CsNaTlPO4 (I-4)

CsNaTlPO4 was derived from Na2TlPO4 (I-42m; itself a constructed crystal) by replacing 50% of the Na by K in an ordered pattern, then replacing K by Cs.

HSE06: hybrid DFT (VASP), gave the structure
r2SCAN: meta-GGA DFT (VASP), relaxed for itself
RPA@r2SCAN: random-phase approximation (VASP), at the HSE06 geometry

Computing times, on virtual CPUs of a shared Intel Xeon server
Method | k-points | One run
HSE06 (VASP) | 3×3×3 | not given
r2SCAN (VASP) | 6×6×6 | not given
HLE17 (VASP) | 6×6×6 | not given
r2SCAN+D3(BJ) (GPAW) | 6×6×6 | 10 min on 4 CPUs
DSH (VASP) | 3×3×3 | not given
RPA@r2SCAN (VASP) | n/a | not given
HSE06+BSE (VASP) | 6×6×6 | not given
One run is the wall time to compute the 8-atom cell from scratch, at fixed geometry with those k-points, plus any analysis of its bands, orbitals and charges, which differs between methods. One run of DSH (VASP) leaves out the run for its permittivity. Semilocal runs correct the energies, forces and stresses of HSE06 (VASP) for a coarse k-mesh, and a single run's time leaves them out. The time of a method with +BSE in its name includes its semilocal bands and screening, but not the run whose gap it borrows. The RPA's time for a cell covers about twenty starts of its program, on the primitive cell and several k-meshes, which count as one run.

A machine-learned potential finds that this structure, once disturbed, distorts and gains at least 45 meV per atom. Spin-orbit coupling is left out of the properties listed below, though the crystal holds Tl. The formation energy's elemental references include orthorhombic P. The RPA's numerical error is about 5 meV per atom in a crystal with a clear gap and 15 in one without, or at times three times that, so it doesn't resolve smaller differences. The HSE06 k-mesh is coarse, which can put its gap about 0.05 eV off.

data_CsNaTlPO4
_symmetry_space_group_name_H-M 'I-4'
_symmetry_Int_Tables_number 82
_cell_length_a 6.341
_cell_length_b 6.341
_cell_length_c 7.14
_cell_angle_alpha 90
_cell_angle_beta 90
_cell_angle_gamma 90
loop_
_atom_site_label
_atom_site_fract_x
_atom_site_fract_y
_atom_site_fract_z
O1 0.1816 0.0819 0.3752
Cs1 0 0.5 0.25
Na1 0.5 0 0.25
P1 0 0 0.5
Tl1 0 0 0

Property | Method and value
Band gap (eV) | HSE06 gives 4.84, r2SCAN gives 3.91
Formation energy (eV/atom) | HSE06 gives −1.989, r2SCAN gives −2.107, RPA@r2SCAN gives −2.080
Volume per atom (Å³) | HSE06 gives 17.94, r2SCAN gives 17.63
Harmonic-mean electron mass (m_e) | HSE06 gives 1.888, r2SCAN gives 1.973

In HSE06 the gap is nearly direct. The hybrid DSH in the program VASP disagrees on the band gap, giving 6.49 eV. Excitons were added by the Bethe-Salpeter equation (HSE06+BSE, in VASP), on r2SCAN bands moved rigidly to the gap of HSE06. In tests, such excitons' binding energies lay 10 to 90% above those of published calculations. The ions are held still. In a polar crystal their screening weakens the real binding, at times severalfold if it is well under 1 eV. The equation's k-mesh and limited bands can put its refractive index 5% off, or 10% near the absorption edge. HSE06's gap is often 1 to 3 eV too narrow in a wide-gap crystal, and about 1 eV in a thin film, which puts the excitons too low by as much, and an index up to 15% too high. In HSE06+BSE, the lowest direct exciton's binding energy is 1.09 eV, the lowest bright exciton's energy is 3.77 eV and the mean refractive index at 589 nm is 1.95. The binding energy counts from the smallest direct gap, and that exciton is bright.

At 0 K, the machine-learned potential MACE-MPA-0 finds it unstable, with imaginary vibration at the zone centre (down to 54i cm⁻¹).